Relaxed structures: amorphous Ge46Ga15Te39

A learned potential made each cell by melting and quenching, and DFT then relaxed it at 0 K.

A cell of the glass, with its volume free (Ga14Ge45Te38), relaxed in r2SCAN+rVV10:
97
Lattice="14.0991 0 0 0 14.0991 0 0 0 14.0991" pbc="T T T"
Te 2.346 9.782 0.003
Ge 5.626 6.117 0.142
Ge 5.245 2.666 0.445
Ge 11.958 6.92 0.394
Ge 0.615 13.066 0.391
Ge 7.896 5.031 0.612
Te 0.023 1.613 0.728
Ge 6.062 8.452 0.911
Te 3.228 5.709 1.119
Ge 12.729 11.643 1.242
Ge 8.407 9.089 1.366
Ge 2.407 0.331 1.611
Ge 8.432 11.532 1.637
Te 13.529 9.103 1.877
Te 6.981 1.247 1.995
Ga 2.728 10.257 2.592
Ge 10.629 12.18 2.599
Ge 7.429 3.677 2.72
Te 4.324 12.455 2.659
Te 0.459 5.336 2.933
Te 10.533 6.271 2.859
Te 11.271 2.374 2.998
Te 4.574 8.343 3.158
Te 3.302 2.239 3.328
Ga 6.829 11.723 3.457
Ge 9.16 8.383 3.583
Te 5.491 4.653 4.15
Te 0.612 13.148 4.22
Ge 10.702 14.062 4.204
Ge 10.592 10.314 4.253
Ge 9.147 3.269 4.409
Ge 13.013 9.646 4.442
Ge 13.042 3.825 4.472
Ge 1.282 10.61 4.674
Ge 5.967 9.872 4.836
Ge 6.902 13.542 5.114
Ga 11.518 5.688 5.246
Ge 8.711 1.031 5.293
Ga 1.101 6.243 5.346
Ge 4.389 13.277 5.272
Ge 7.61 8.123 5.501
Ge 2.561 0.988 5.555
Ga 12.571 13.559 5.693
Ge 0.47 2.486 5.905
Ga 7.179 5.741 5.897
Te 3.185 7.647 5.991
Te 13.024 7.662 6.205
Ge 9.486 4.826 6.261
Ge 4.329 11.032 6.387
Ge 9.617 10.777 6.515
Ge 2.17 9.919 7.062
Ge 7.925 12.502 7.107
Te 12.574 1.54 7.284
Te 1.296 4.492 7.27
Te 4.185 2.025 7.405
Te 12.076 11.529 7.382
Ge 8.939 8.595 7.615
Ge 9.132 0.529 7.758
Te 5.779 5.262 8.026
Ga 5.941 11.532 8.191
Ge 10.035 3.551 8.328
Te 1.378 12.949 8.436
Te 6.394 9.004 8.74
Ge 7.669 3.819 9.106
Ge 11.208 13.472 9.061
Ga 3.277 0.505 9.328
Te 7.207 1.26 9.363
Te 11.158 5.89 9.38
Ge 10.707 9.339 9.803
Te 9.352 11.753 10.134
Te 2.548 8.999 10.174
Te 4.952 12.692 10.356
Ga 2.479 11.583 10.475
Te 13.728 2.764 10.577
Te 3.376 4.951 10.872
Ge 13.035 13.244 10.899
Ga 5.033 8.562 11.065
Ge 7.355 4.8 11.296
Te 12.947 10.492 11.329
Ga 12.682 4.977 11.353
Ga 9.526 5.865 11.514
Ge 2.527 1.108 11.673
Te 8.9 8.436 11.672
Ge 5.427 6.232 11.81
Ge 1.209 13.118 12.017
Te 11.3 0.514 12.478
Te 14.052 6.924 12.499
Ge 9.984 12.427 12.589
Ge 1.123 2.817 12.714
Ga 1.949 5.157 13.035
Te 7.537 2.861 13.057
Te 5.039 10.263 13.304
Te 10.968 4.585 13.386
Ge 11.481 10.698 13.458
Te 4.164 0.326 13.59
Te 7.62 12.657 13.551
Ga 10.247 8.63 13.908

A cell of the glass, with its volume free (Ga16Ge47Te40), relaxed in r2SCAN+rVV10:
103
Lattice="14.4366 0 0 0 14.4366 0 0 0 14.4366" pbc="T T T"
Te 10.783 14.219 0.138
Te 2.975 12.41 0.289
Te 2.044 8.763 0.365
Ga 0.751 6.373 0.486
Ge 6.976 6.9 0.561
Te 12.684 7.191 0.61
Te 4.737 5.515 0.684
Ge 13.866 9.529 0.7
Ge 5.513 13.455 0.719
Ge 7.408 1.513 1.528
Te 9.207 3.51 1.542
Te 3.032 2.202 1.815
Te 8.899 10.859 1.839
Ge 6.457 11.853 2.34
Ge 13.999 13.692 2.373
Ga 7.909 5.65 2.56
Ga 10.345 13.068 2.584
Ge 1.916 12.972 2.685
Ge 5.459 2.36 2.773
Te 1.065 5.369 2.928
Ge 2.816 9.209 2.869
Ge 13.5 10.317 3.016
Te 13.816 1.815 3.133
Ge 5.644 4.787 3.098
Ge 8.69 0.262 3.345
Ge 12.749 5.881 3.381
Ge 4.955 10.273 3.509
Te 6.208 8.063 3.692
Ge 1.295 10.867 3.751
Ge 12.411 12.415 3.797
Ge 11.475 3.132 4.058
Ge 2.476 7.19 4.204
Ge 6.904 13.351 4.206
Te 9.669 6.294 4.314
Ge 5.208 0.658 4.491
Ge 2.955 14.298 4.484
Te 13.005 8.317 4.705
Ga 1.367 1.646 4.966
Ge 4.158 5.555 5.006
Ge 9.583 1.663 5.184
Ga 8.076 8.019 5.47
Ge 2.438 3.793 5.579
Te 9.267 10.41 5.597
Ge 4.819 10.873 5.924
Te 12.621 4.625 5.994
Ge 0.821 7.631 5.984
Te 7.642 3.317 6.082
Ge 1.114 11.525 6.113
Ge 7.086 11.85 6.114
Ge 13.419 12.933 6.216
Ge 3.229 12.723 6.349
Ga 0.67 5.191 6.54
Ge 5.813 1.442 6.742
Te 0.084 1.049 7.242
Te 9.938 -0.001 7.295
Ge 4.566 6.667 7.271
Ge 1.534 9.519 7.429
Ge 4.007 9.089 7.466
Te 3.742 2.888 7.749
Te 7.129 7.099 7.737
Te 11.083 7.571 7.845
Ga 10.219 10.099 8.1
Ge 7.686 13.105 8.099
Te 12.484 11.489 8.402
Ge 3.911 13.645 8.571
Ge 8.517 2.232 8.744
Te 10.912 3.623 8.926
Ge 6.115 0.41 9.032
Ge 2.093 1.014 8.97
Te 0.804 5.635 9.15
Ge 14.331 9.805 9.289
Ga 13.334 7.596 9.399
Ge 3.603 5.605 9.501
Ge 5.119 9.674 9.634
Te 8.557 11.265 9.737
Ga 10.301 6.017 9.88
Te 13.089 0.094 10.417
Te 6.789 4.125 10.439
Te 3.842 11.846 10.48
Ge 8.031 6.468 10.824
Ge 0.483 1.894 10.911
Ga 11.433 1.969 10.976
Te 9.223 0.648 11.101
Te 3.642 7.762 11.135
Ga 6.268 8.225 11.376
Te 12.353 6.532 11.539
Te 0.759 10.996 11.487
Ga 14.047 4.352 11.603
Te 4.351 1.415 12.261
Ge 8.002 2.649 12.275
Te 10.887 10.428 12.545
Te 6.971 12.873 12.955
Te 1.688 4.819 13.109
Te 12.064 3.177 13.242
Te 9.099 6.582 13.291
Ge 13.259 11.141 13.294
Ga 9.613 4.058 13.399
Te 0.44 1.098 13.554
Ga 6.601 1.124 13.561
Te 6.459 9.224 13.83
Ga 9.338 12.053 13.915
Ga 2.949 0.608 14.22
Ge 13.349 13.462 14.374

A cell of the glass, with its volume free (Ga14Ge45Te38), relaxed in r2SCAN+rVV10:
97
Lattice="14.0492 0 0 0 14.0492 0 0 0 14.0492" pbc="T T T"
Ge 7.761 5.625 0
Ge 0.684 1.12 0.261
Ge 5.623 6.545 0.719
Ge 6.539 10.433 0.66
Te 11.313 0.775 0.865
Ge 10.916 11.562 1.008
Te 2.601 9.063 1.103
Te 0.739 12.532 1.123
Ge 12.833 6.197 1.156
Te 4.246 4.543 1.557
Ge 8.426 11.741 1.717
Ga 3.37 12.512 1.697
Te 7.507 0.195 1.8
Ge 11.105 4.566 1.881
Ge 8.981 5.701 2.096
Ge 13.302 2.052 2.221
Ge 6.391 8.497 2.188
Te 11.014 9.04 2.393
Te 3.457 1.054 3.03
Ge 8.624 7.877 3.109
Ge 1.32 8.726 3.367
Ge 13.64 6.881 3.549
Te 7.808 3.899 3.649
Ge 4.48 11.592 3.733
Ga 10.483 3.248 3.829
Ga 5.722 13.724 3.753
Ga 3.663 5.459 3.902
Te 1.148 4.569 4.057
Ge 12.881 0.439 4.16
Ge 5.156 9.27 4.242
Te 8.331 11.276 4.323
Ge 3.262 7.752 4.558
Ge 10.861 10.597 4.555
Te 10.298 0.78 4.777
Ge 0.969 10.733 4.778
Ge 12.942 12.043 4.973
Ge 2.39 0.507 5.397
Ge 2.897 12.141 5.481
Ge 8.505 7.415 5.579
Te 6.868 0.852 5.723
Te 5.178 4.724 5.906
Ge 13.113 7.614 5.93
Ge 0.171 1.473 5.969
Te 11.404 4.474 6.044
Ga 8.692 4.955 6.039
Te 10.72 8.699 6.525
Te 6.489 8.782 6.536
Ge 0.958 3.798 6.587
Ge 0.754 9.263 6.694
Ge 2.331 7.401 6.936
Ga 10.355 2.232 7.097
Ge 3.519 1.292 7.392
Ge 3.39 3.695 7.416
Ge 0.21 6.008 7.427
Ge 12.942 12.143 7.48
Ga 5.39 13.908 7.632
Te 4.078 11.621 7.786
Te 8.571 12.239 7.898
Te 8.176 3.322 8.012
Ge 13.858 0.264 8.058
Ge 8.807 9.539 8.915
Te 0.434 10.59 8.852
Ga 10.978 12.437 8.883
Ge 1.962 0.666 9.197
Te 11.574 1.152 9.181
Te 3.221 8.11 9.357
Te 4.608 4.133 9.781
Te 13.428 6.873 9.782
Ge 5.518 6.75 9.998
Te 9.029 6.311 10.093
Te 5.898 0.553 10.176
Te 0.992 2.886 10.271
Ga 7.509 12.564 10.298
Te 6.605 10.09 10.549
Te 11.023 10.227 10.476
Ga 11.457 5.525 11.056
Ga 3.369 13.93 11.079
Te 13.314 12.88 11.351
Ge 1.836 6.706 11.459
Te 3.462 11.41 11.787
Ge 2.843 3.947 11.981
Ga 13.595 1.355 12.105
Ge 12.177 3.43 12.232
Te 9.004 13.361 12.297
Ge 8.704 7.265 12.501
Te 4.526 7.47 12.527
Ge 7.837 9.56 12.812
Ge 9.894 10.917 12.805
Ga 1.001 11.507 12.765
Te 8.075 3.227 13.129
Te 11.266 7.4 13.083
Te 0.602 8.775 13.172
Ge 6.429 0.139 13.306
Te 3.356 1.423 13.293
Te 0.189 4.453 13.636
Ga 4.96 12.212 13.898
Ge 10.551 3.145 14.027

A cell of the glass, with its volume free (Ga16Ge47Te40), relaxed in r2SCAN+rVV10:
103
Lattice="14.3703 0 0 0 14.3703 0 0 0 14.3703" pbc="T T T"
Ge 6.555 7.252 0.048
Te 2.164 2.816 0.057
Ge 7.94 9.357 0.122
Te 7.835 0.537 0.303
Ge 9.957 6.225 0.66
Te 10.407 12.195 0.661
Ge 6.743 11.386 0.999
Ge 5.99 2.233 1.182
Te 11.164 2.401 1.16
Te 14.011 10.048 1.207
Te 2.887 12.003 1.338
Te 13.885 0.038 1.367
Te 13.905 5.558 1.415
Ge 9.854 8.518 1.428
Te 2.793 7.465 1.496
Ga 12.633 12.19 2.007
Ge 8.331 12.954 2.118
Ge 9.68 4.304 2.189
Ge 6.453 6.971 2.496
Ge 2.624 2.978 2.576
Ge 11.824 9.241 2.761
Ge 7.472 3.225 2.893
Ge 5.26 10.844 2.899
Ge 4.421 1.299 2.956
Ge 3.355 5.255 2.977
Ge 4.677 8.498 3.061
Ge 8.5 7.842 3.33
Ge 2.978 13.656 3.329
Ge 12.76 6.9 3.382
Ge 5.745 4.912 3.512
Ga 0.701 0.116 3.715
Te 7.752 10.206 4.132
Te 0.52 2.741 4.194
Te 11.189 0.897 4.269
Ge 11.879 12.646 4.331
Te 11.118 4.964 4.478
Ge 8.106 13.614 4.617
Te 0.71 9.939 4.743
Ga 7.77 1.674 4.803
Ge 4.092 12.057 4.84
Ge 2.349 6.287 5.002
Ga 0.12 7.412 5.144
Ge 9.495 6.909 5.324
Ge 4.028 8.057 5.389
Te 5.068 1.649 5.548
Te 11.133 8.904 5.722
Te 14.033 13.204 5.817
Ge 5.327 4.272 5.883
Ge 6.164 12.591 6.013
Ge 9.952 12.552 5.98
Ge 2.928 10.184 6.102
Ga 12.364 0.807 6.649
Ge 1.707 2.211 6.636
Ga 6.779 10.282 6.592
Te 8.977 2.614 6.896
Ge 6.003 8.007 6.922
Te 2.92 4.739 7.039
Ge 8.037 6.557 7.285
Ge 7.136 4.305 7.564
Te 13.587 2.848 7.781
Te 14.212 7.227 7.891
Te 8.962 10.667 7.962
Te 10.687 13.855 8.127
Ga 11.785 8.349 8.197
Te 6.49 13.886 8.343
Te 2.094 13.268 8.5
Ge 2.591 10.698 8.59
Ge 9.7 7.226 9.054
Te 4.476 7.634 9.071
Te 10.687 4.739 9.406
Ga 0.53 9.439 9.479
Te 12.437 10.573 9.475
Ga 6.916 11.47 9.525
Ga 4.204 14.309 9.579
Ga 6.093 4 9.776
Te 3.744 2.532 9.856
Ge 4.702 10.158 9.908
Ge 13.302 5.258 10.183
Ge 13.862 1.283 10.259
Te 7.941 8.299 10.669
Te 11.328 0.739 10.932
Te 7.546 2.081 10.991
Ge 5.622 6.124 11.098
Ga 10.031 2.996 11.377
Te 8.308 12.324 11.609
Ge 12.58 7.149 11.789
Ga 11.559 9.461 11.866
Te 3.048 5.679 11.98
Te 0.612 8.379 12.042
Te 13.846 3.32 12.112
Te 0.321 12.529 12.113
Ga 5.046 2.203 12.306
Te 4.357 13.927 12.277
Ge 9.147 9.901 12.39
Te 4.224 10.035 12.506
Ge 13.511 10.441 13.032
Ge 11.491 3.672 13.254
Te 8.059 5.346 13.444
Ga 4.314 7.487 13.388
Ga 6.464 12.909 13.47
Ge 12.11 5.944 13.93
Ge 4.587 3.97 14.013
Ge 1.694 13.881 14.073

A cell of the glass, with its volume free (Ga14Ge45Te38), relaxed in r2SCAN+rVV10:
97
Lattice="14.0966 0 0 0 14.0966 0 0 0 14.0966" pbc="T T T"
Te 0.691 12.118 0.298
Ge 12.022 4.073 0.358
Ge 2.323 7.814 0.45
Te 8.651 12.462 0.616
Te 3.43 1.034 0.681
Te 8.526 6.235 0.934
Ge 0.514 9.555 0.864
Ge 12.554 8.281 1.009
Ge 0.214 4.748 1.073
Ge 4.396 5.127 1.165
Ge 8.6 9.842 1.193
Ge 4.944 2.76 1.902
Ge 7.456 2.29 1.981
Ga 13.134 1.118 2.318
Ge 10.872 9.492 2.297
Ge 10.832 3.998 2.509
Ge 13.598 6.593 2.469
Ge 3.565 7.167 2.574
Ge 13.726 12.873 2.615
Te 4.459 9.758 2.829
Ga 8.472 4.32 2.854
Te 5.6 12.986 2.988
Te 0.864 3.007 3.081
Ge 9.544 12.625 3.112
Ge 7.1 9.257 3.188
Te 0.907 9.785 3.446
Ge 11.774 11.522 3.402
Ge 8.715 0.803 3.545
Ge 11.659 5.908 3.754
Ge 1.365 7.268 3.83
Te 11.18 1.876 4.012
Ge 10.246 7.878 4.087
Ge 7.568 11.539 4.176
Te 4.522 3.108 4.432
Te 1.469 13.089 4.521
Ga 5.269 0.688 4.874
Ga 7.889 7.707 5.119
Te 7.928 4.931 5.429
Ge 4.264 9.743 5.573
Ge 0.099 3.882 5.7
Ga 12.197 11.042 5.792
Te 5.192 7.373 5.93
Te 7.638 0.804 5.973
Ge 12.106 5.165 6.005
Ge 11.231 8.831 6.159
Ge 0.995 7.363 6.263
Ge 0.426 11.591 6.472
Ga 5.446 11.728 6.596
Ge 7.998 12.064 6.638
Te 13.773 1.437 6.656
Ge 1.999 9.605 6.652
Te 10.735 13.009 6.746
Te 2.087 5.027 6.962
Te 3.826 13.934 6.98
Ga 9.996 4.54 7.145
Ge 12.802 7.183 7.161
Te 8.811 9.065 7.243
Te 5.435 3.372 8.142
Ge 1.893 1.295 8.355
Te 9.721 2.203 8.352
Ge 0.76 13.069 8.586
Ga 12.274 2.087 8.753
Ge 5.725 0.805 8.882
Ge 2.566 9.483 9.027
Te 4.981 10.612 9.121
Ga 10.847 12.354 9.271
Te 9.748 6.139 9.403
Ga 12.449 6.437 9.483
Te 11.624 9.952 9.634
Te 5.795 7.137 9.768
Te 12.809 13.982 10.185
Ga 5.02 4.639 10.348
Te 12.911 3.946 10.453
Ga 3.209 7.564 10.495
Te 1.393 11.324 10.565
Te 3.791 0.848 10.86
Ge 10.025 3.807 10.909
Ga 3.888 12.303 10.917
Te 8.885 13.16 10.893
Te 2.422 5.073 11.092
Ge 7.2 11.024 11.093
Te 13.755 7.449 11.589
Te 6.648 3.752 12.138
Ge 12.355 10.092 12.185
Ga 6.1 7.743 12.33
Ge 10.881 0.713 12.616
Te 8.382 9.103 12.643
Te 3.73 9.012 12.702
Ge 10.651 12.297 12.906
Ge 10.401 5.457 13.037
Ge 11.478 7.795 12.975
Te 5.505 12.035 13.011
Ge 5.558 0.796 13.061
Ge 6.248 5.771 13.747
Te 13.058 1.709 13.845
Ge 2.286 5.432 13.847
Te 8.962 2.091 13.921

A cell of the glass, with its volume free (Ga16Ge47Te40), relaxed in r2SCAN+rVV10:
103
Lattice="14.3729 0 0 0 14.3729 0 0 0 14.3729" pbc="T T T"
Ga 9.549 0.443 0.165
Ge 11.737 13.703 0.497
Te 0.707 8.913 0.749
Te 2.604 13.151 0.679
Ga 6.26 7.205 0.831
Ga 13.541 6.713 1.082
Ga 4.382 0.748 1.301
Te 9.826 4.894 1.284
Ge 13.401 0.909 1.447
Ge 10.211 7.649 1.459
Te 4.185 5.85 1.685
Te 0.658 4.666 1.778
Te 11.264 11.381 1.777
Ge 7.496 3.716 2.018
Ge 6.123 13.576 2.202
Ge 7.965 10.696 2.398
Te 9.213 1.663 2.567
Ge 0.851 13.868 2.572
Ge 13.217 3.091 2.741
Te 7.803 8.007 2.855
Te 5.112 11.204 2.948
Te 3.545 2.337 3.29
Ge 11.331 4.607 3.443
Te 12.242 7.103 3.413
Te 0.587 11.41 3.532
Ga 7.411 0.293 3.962
Te 3.131 8.236 4.227
Ge 12.397 12.39 4.185
Ge 1.653 0.92 4.48
Ge 5.425 6.763 4.681
Ga 8.887 10.907 4.785
Ge 14.152 2.449 4.876
Te 7.681 4.528 4.975
Ge 5.478 1.446 5.058
Te 9.289 13.467 5.385
Te 11.456 10.258 5.65
Ge 5.045 11.383 5.597
Ge 10.129 4.35 5.68
Te 12.405 0.925 6.048
Te 0.17 4.71 6.064
Te 4.017 4.807 6.103
Ge 0.192 12.328 6.12
Ge 4.437 13.749 6.058
Ge 3.357 9.71 6.322
Ge 7.15 10.384 6.449
Ge 2.048 13.987 6.526
Ge 6.403 8.032 6.709
Te 10.441 6.878 6.767
Ge 6.127 3.212 6.872
Ge 11.065 2.755 7.336
Te 0.127 8.201 7.277
Ge 1.378 10.573 7.458
Te 6.286 14.178 7.853
Ga 13.13 3.893 8.061
Ge 8.174 7.078 8.108
Ge 4.419 8.294 8.059
Ga 11.269 11.286 8.158
Ge 9.57 13.032 8.249
Ge 3.357 6.07 8.342
Ge 7.373 11.822 8.465
Ga 1.061 0.08 8.748
Ga 12.219 7.722 8.658
Ge 10.012 1.095 8.882
Te 13.448 12.484 9.146
Te 7.685 4.766 9.278
Ge 1.274 7.027 9.56
Te 4.087 2.637 9.69
Te 14.309 2.198 9.796
Ge 5.089 5.055 9.805
Ge 2.148 10.84 9.873
Te 13.242 5.705 9.967
Te 8.567 8.796 10.037
Ge 11.119 9.477 9.961
Ge 4.32 9.646 10.122
Ga 5.94 0.885 10.248
Ge 11.901 1.291 10.549
Ge 6.148 11.253 10.596
Ge 2.173 13.242 10.678
Ge 8.396 0.992 10.787
Te 0.296 9.556 11.247
Te 9.485 12.863 11.212
Ga 12.125 13.364 11.309
Te 4.668 13.323 11.612
Te 11.17 3.312 12.056
Ge 5.01 5.938 12.088
Ge 4.147 8.252 12.146
Te 1.369 5.371 12.511
Ge 11.51 9.164 12.534
Ge 1.738 7.957 12.79
Ga 7.212 10.912 12.843
Ge 8.976 2.133 12.853
Ge 1.012 13.773 12.956
Te 7.424 5.993 13.093
Te 11.964 6.652 13.28
Ge 13.277 12.594 13.287
Te 4.675 2.311 13.508
Te 9.093 9.308 13.598
Te 0.351 1.811 13.718
Ga 3.662 4.8 13.744
Ga 7.155 3.398 13.927
Ga 12.998 10.364 14.133
Te 5.215 9.526 14.177
Te 7.288 13.296 14.194
